Relaxed structures: amorphous Fe57Co16P16Ni11

A learned potential made each cell by melting and quenching, and DFT then relaxed it at 0 K.

A cell of the glass, with its volume free (16 Co, 57 Fe, 11 Ni and 16 P atoms), relaxed in r2SCAN:
100
Lattice="10.5166 0 0 0 10.5166 0 0 0 10.5166" pbc="T T T"
Fe 1.322 0.362 0.153
Co 8.116 8.406 0.321
Fe 7.979 0.544 0.415
P 1.446 2.734 0.395
Fe 4.052 5.212 0.422
Fe 1.871 6.438 0.384
Co 9.953 6.955 0.509
Fe 6.301 4.166 0.594
Fe 5.709 9.735 0.558
Fe 0.016 4.643 0.673
Fe 4.13 7.729 0.811
P 4.527 1.241 1.127
Fe 9.834 9.728 1.224
Fe 8.047 5.917 1.356
Ni 1.347 8.435 1.379
P 6.399 7.79 1.591
Fe 8.605 3.507 1.717
Fe 3.324 9.865 1.652
Fe 2.387 4.355 1.941
Fe 6.789 1.892 2.087
Fe 2.538 1.786 2.167
Co 4.655 3.283 2.179
Co 5.391 6.006 2.211
Fe 7.475 9.683 2.431
Co 0.636 6.132 2.494
P 1.169 10.445 2.489
P 9.532 7.713 2.615
Fe 9.242 1.159 2.665
Ni 2.99 6.663 2.652
Fe 0.348 3.286 2.813
Co 5.203 0.345 3.001
Fe 6.788 4.496 3.267
Fe 4.865 8.411 3.424
Co 7.534 7.158 3.457
Fe 9.432 5.022 3.64
Ni 2.05 8.738 3.63
Fe 4.157 4.821 3.798
Ni 0.599 1.191 4.11
Co 7.395 0.651 4.231
Fe 5.524 2.464 4.216
Fe 9.361 9.484 4.243
Ni 3.008 0.556 4.276
Fe 8.236 2.849 4.287
Fe 2.521 2.93 4.35
Fe 1.525 5.139 4.534
P 6.849 8.924 4.631
Fe 0.337 7.349 4.689
Fe 5.675 6.464 4.902
Fe 3.275 6.933 5.075
Fe 5.212 0.271 5.318
Fe 10.492 3.272 5.34
P 7.896 5.578 5.252
P 3.223 9.218 5.314
Co 9.318 1.065 5.808
Fe 0.861 9.69 5.817
Fe 6.064 4.198 5.887
P 3.607 4.747 5.976
Co 8.475 7.755 5.969
Co 1.624 1.388 6.233
Co 6.883 1.909 6.187
Fe 4.152 2.394 6.218
Fe 5.084 8.646 6.284
Ni 9.839 5.713 6.367
Ni 7.411 9.987 6.432
Ni 1.883 3.617 6.82
Fe 8.491 3.517 6.914
Fe 1.887 5.981 6.997
P 0.09 7.767 7.098
Fe 3.356 0.096 7.155
Fe 4.783 6.498 7.19
Fe 2.537 8.214 7.322
Fe 7.236 5.751 7.485
Co 9.505 9.672 7.497
P 6.777 7.999 7.561
Fe 10.386 1.892 7.749
Fe 5.715 0.546 7.778
P 0.036 4.225 7.831
Co 3.984 4.267 8.086
Fe 8.095 1.324 8.194
Fe 1.268 10.358 8.244
Co 6.523 3.313 8.341
P 4.31 2.151 8.466
Ni 2.139 2.048 8.737
Fe 8.703 7.368 8.663
Fe 4.817 8.841 8.766
Fe 0.376 6.205 8.887
Fe 7.334 9.634 9.037
P 5.632 5.159 9.091
Fe 3.338 6.65 9.054
P 9.755 0.15 9.476
Fe 2.002 4.473 9.451
Fe 8.642 4.919 9.5
Fe 0.209 8.542 9.552
Ni 3.734 0.362 9.709
Fe 6.268 7.137 9.841
Fe 2.575 8.819 9.8
Fe 5.975 1.5 9.966
P 7.828 2.775 10.137
Ni 9.906 2.138 10.471
Co 3.69 2.907 10.45

A cell of the glass, with its volume free (16 Co, 57 Fe, 11 Ni and 16 P atoms), relaxed in r2SCAN:
100
Lattice="10.5165 0 0 0 10.5165 0 0 0 10.5165" pbc="T T T"
Co 5.539 7.541 0.09
Fe 2.493 5.166 0.239
Fe 2.115 9.641 0.175
Fe 9.096 5.945 0.412
P 10.352 2.299 0.533
Ni 10.42 0.081 0.564
Fe 4.979 5.196 0.645
Fe 0.76 7.608 0.921
Fe 5.461 1.875 1.043
Fe 3.257 7.395 0.971
Fe 4.564 9.803 1.032
Fe 8.274 1.561 1.21
Fe 9.087 8.47 1.151
Fe 6.951 9.708 1.181
Fe 7.081 3.907 1.431
Fe 2.556 1.062 1.479
Co 1.525 3.392 1.526
Co 7.221 6.63 1.622
P 0.555 5.402 1.652
P 3.656 3.13 1.861
Ni 9.455 3.826 1.867
Fe 5.088 7.557 2.432
Fe 0.661 9.419 2.6
Co 0.285 1.625 2.678
Co 3.553 5.223 2.657
Fe 3.051 9.095 2.755
Fe 9.001 10.406 2.837
Fe 9.528 6.702 2.877
Co 6.783 1.258 3.008
P 5.76 5.443 2.979
Ni 1.65 6.802 3.03
Co 5.4 3.334 3.117
P 7.744 8.474 3.081
Fe 4.327 0.942 3.285
Ni 5.834 9.515 3.526
Fe 8.805 2.3 3.83
Fe 0.076 4.62 3.833
Fe 7.83 4.605 3.81
Co 2.549 2.951 3.919
Fe 2.037 0.581 3.981
Fe 6.753 6.912 4.357
Fe 3.719 7.204 4.448
P 2.388 5.235 4.534
Ni 9.354 8.442 4.719
Co 1.523 8.577 4.688
Fe 10.367 0.143 4.915
P 0.418 2.486 4.89
Fe 7.899 0.044 4.999
P 4.883 2.574 5.036
Ni 3.881 9.563 5.017
P 8.871 6.268 5.105
Co 5.374 4.744 5.166
Ni 5.7 0.618 5.359
Co 7.087 2.707 5.471
Fe 0.604 6.525 5.519
Fe 9.208 4.176 5.842
Fe 6.04 8.732 5.88
Co 3.448 1.229 6.093
Co 1.211 4.19 6.11
P 1.98 10.147 6.064
P 5.181 6.642 6.181
Fe 9.165 1.829 6.411
Fe 3.426 3.536 6.382
Fe 7.241 5.526 6.618
Fe 3.094 5.82 6.629
Fe 0.982 1.574 7.02
Fe 3.283 8.148 7.025
Fe 9.073 7.359 7.083
Fe 0.718 8.493 7.084
Co 9.329 9.958 7.167
Fe 7.247 0.705 7.364
Fe 4.849 10.211 7.484
Fe 5.357 2.253 7.622
Fe 7.633 3.342 7.784
Fe 5.183 4.689 7.833
P 7.396 8.943 7.754
Fe 10.325 3.601 7.919
Ni 0.964 6.088 8.032
P 3.13 1.994 8.144
Fe 5.637 7.501 8.177
Fe 2.445 10.279 8.182
Ni 2.235 4.062 8.399
Ni 9.049 5.537 8.529
Fe 9.408 1.587 8.949
P 0.324 10.295 8.857
Fe 3.822 6.186 9.049
Fe 10.119 7.991 9.286
P 1.956 7.519 9.401
Co 3.871 8.743 9.35
Fe 6.827 5.511 9.539
Co 6.082 9.669 9.481
Fe 8.515 9.985 9.645
Ni 4.132 0.726 9.702
Fe 6.881 1.359 9.678
Fe 1.51 1.751 9.677
P 5.994 3.417 9.698
Fe 7.727 7.665 9.707
Fe 8.495 3.581 10.025
Fe 3.685 3.135 10.113
Fe 0.295 4.384 10.056

A cell of the glass, with its volume free (16 Co, 57 Fe, 11 Ni and 16 P atoms), relaxed in r2SCAN:
100
Lattice="10.5244 0 0 0 10.5244 0 0 0 10.5244" pbc="T T T"
Fe 6.555 4.125 0.112
Fe 4.631 0.514 0.167
Fe 0.76 5.937 0.422
Fe 6.149 6.479 0.352
P 0.677 1.566 0.647
Fe 3.294 6.415 0.645
P 8.23 7.962 0.722
Ni 3.731 8.778 0.667
Fe 6.075 8.869 0.749
Ni 8.626 5.667 1.173
P 6.67 0.498 1.294
Ni 4.447 4.538 1.341
Co 1.442 8.267 1.383
Fe 10.115 10.066 1.376
Fe 2.299 0.037 1.578
Fe 8.691 1.582 1.552
Fe 10.158 3.562 1.622
Fe 3.402 2.272 1.795
Ni 5.967 2.504 1.893
Fe 1.938 4.346 2.023
P 7.906 3.678 2.056
Ni 9.692 7.708 2.338
Fe 6.334 5.156 2.448
Co 4.774 0.233 2.545
P 10.488 5.691 2.5
Co 4.72 6.944 2.579
Fe 7.077 7.34 2.614
Fe 7.903 9.63 2.595
Co 0.757 1.654 2.775
Fe 2.128 6.7 3.029
Fe 3.445 8.865 3.202
Fe 0.82 9.287 3.451
Fe 4.023 4.832 3.693
Co 9.641 0.369 3.86
Fe 6.942 1.183 3.895
Fe 9.185 2.763 3.857
P 2.316 2.928 3.886
Fe 2.615 0.545 3.983
Co 4.482 2.428 3.99
Fe 8.524 5.289 4.01
Co 0.702 4.471 4.136
Fe 6.437 3.687 4.237
Co 5.842 8.873 4.295
Fe 10.506 6.789 4.572
Fe 8.173 7.687 4.625
P 4.809 0.394 4.791
Fe 6.229 6.137 4.809
Fe 4.165 7.217 4.958
P 7.999 9.834 4.967
Co 0.647 2.145 5.157
P 2.348 5.876 5.308
Fe 1.975 8.159 5.324
P 7.847 2.552 5.657
Co 10.109 8.825 5.722
Fe 1.18 10.49 5.857
Fe 9.633 4.197 6.022
Fe 3.048 1.895 6.073
Fe 9.331 0.911 6.198
Fe 5.524 2.419 6.24
Fe 4.384 4.581 6.242
Ni 6.358 0.131 6.33
Fe 3.677 9.607 6.286
Co 1.81 4.045 6.353
Fe 7.175 4.517 6.48
Ni 8.403 6.509 6.597
Fe 0.602 6.299 6.8
Fe 5.767 8.295 6.757
Ni 8.067 9.116 7.063
Fe 3.444 7.072 7.407
Ni 5.87 6.162 7.464
Co 0.504 2.078 7.614
Fe 1.499 8.538 7.697
Ni 8.189 2.521 7.816
P 9.725 7.851 7.79
Co 2.224 0.563 7.872
P 0.34 4.263 7.964
Fe 3.166 3.279 8.139
Fe 10.269 10.144 8.125
Fe 4.661 1.219 8.187
P 8.019 0.392 8.319
Co 5.912 3.555 8.28
Fe 1.996 5.662 8.835
Fe 3.633 9.468 8.767
Fe 6.101 9.833 8.801
P 7.365 5.341 8.916
Fe 9.639 5.855 8.943
Fe 7.5 7.677 9.016
Ni 5.018 7.668 9.216
Fe 4.526 5.231 9.256
Fe 9.643 1.445 9.61
Fe 6.795 1.756 9.827
P 2.102 7.795 9.784
Fe 2.587 1.594 9.918
Fe 0.718 3.504 9.971
Fe 8.804 3.732 9.956
Fe 1.275 10.046 9.968
Fe 10.189 8.098 10.055
Co 4.609 2.814 10.177
P 2.778 4.121 10.438
Co 8.18 10.038 10.407

A cell of the glass, with its volume free (16 Co, 57 Fe, 11 Ni and 16 P atoms), relaxed in r2SCAN:
100
Lattice="10.4983 0 0 0 10.4983 0 0 0 10.4983" pbc="T T T"
Fe 7.417 7.295 0.096
Co 8.818 9.441 0.233
Fe 2.311 1.668 0.281
Fe 8.714 4.839 0.293
Fe 3.466 5.589 0.328
Fe 0.315 3.205 0.55
Ni 4.249 3.215 0.51
Co 4.734 7.798 0.591
Fe 2.355 7.937 0.846
Fe 10.242 0.837 0.877
Fe 5.892 5.308 0.924
Fe 9.84 6.942 1.119
Ni 8.629 2.613 1.2
Co 6.362 9.591 1.239
P 0.247 9.038 1.302
P 4.411 0.182 1.411
Fe 5.937 1.866 1.764
Fe 2.122 10.218 1.773
Fe 2.246 4.025 1.853
P 1.473 6.176 2.023
Co 7.941 6.089 2.225
Ni 8.117 0.531 2.354
Fe 3.39 1.905 2.356
Fe 6.093 7.468 2.449
Fe 8.448 8.578 2.374
Fe 7.241 3.863 2.541
Fe 10.182 4.607 2.504
Ni 1.099 1.921 2.64
Fe 4.632 4.041 2.71
Fe 3.845 6.392 2.707
Ni 4.253 9.066 2.9
Fe 10.373 10.297 3.174
Fe 1.981 8.131 3.352
Fe 9.348 2.423 3.472
Fe 10.15 7.027 3.69
P 6.919 1.85 3.804
Fe 6.597 9.655 3.828
Fe 4.782 1.077 3.921
Fe 1.971 5.479 4.144
Fe 2.451 0.144 4.2
Ni 6.158 5.385 4.171
P 8.444 5.36 4.217
P 0.847 3.433 4.269
Co 2.971 2.961 4.441
Co 7.564 7.448 4.38
P 8.969 9.066 4.698
P 4.079 5.111 4.849
Fe 5.097 7.478 4.9
Fe 8.439 0.707 5.01
Co 0.441 1.312 5.022
Co 7.825 3.417 5.141
Ni 0.619 9.159 5.18
P 4.75 9.724 5.274
Fe 5.346 3.224 5.378
Fe 10.317 5.075 5.41
P 1.276 7.119 5.572
Fe 6.204 1.029 5.883
Fe 3.481 1.296 6.1
Co 2.928 8.916 6.063
Fe 7.493 5.919 6.313
Fe 9.456 7.322 6.332
Co 3.119 6.37 6.384
Fe 7.083 9.025 6.416
Fe 1.002 3.077 6.693
Fe 9.515 10.102 6.801
Ni 9.257 2.03 6.873
Fe 3.361 3.718 6.867
Fe 5.343 5.325 6.896
Co 1.281 0.453 6.962
Fe 9.06 4.422 7.274
Fe 4.911 7.897 7.279
Co 6.975 3.201 7.376
Fe 1.006 5.729 7.545
Fe 0.723 8.393 7.557
Fe 4.878 10.287 7.634
P 5.125 2.07 7.699
Fe 7.258 0.715 7.985
P 7.032 7.237 8.102
P 2.728 9.666 8.057
P 3.405 5.537 8.398
Co 3.019 1.538 8.48
Fe 8.668 8.756 8.549
Fe 9.261 6.385 8.788
Fe 0.631 1.84 8.879
Co 4.88 3.907 8.904
P 10.476 4.106 8.924
Fe 7.109 5.026 8.885
Fe 2.769 7.563 8.91
P 9.359 0.478 9.032
Ni 8.748 2.697 9.218
Co 5.24 6.521 9.271
Fe 6.21 9.161 9.292
Fe 2.281 3.736 9.363
Ni 0.391 7.895 9.744
Fe 1.211 10.111 9.707
Co 5.201 1.21 9.853
Fe 3.786 9.716 10.019
Ni 6.663 3.235 10.431
Fe 0.942 5.581 10.375
Fe 7.495 0.879 10.464
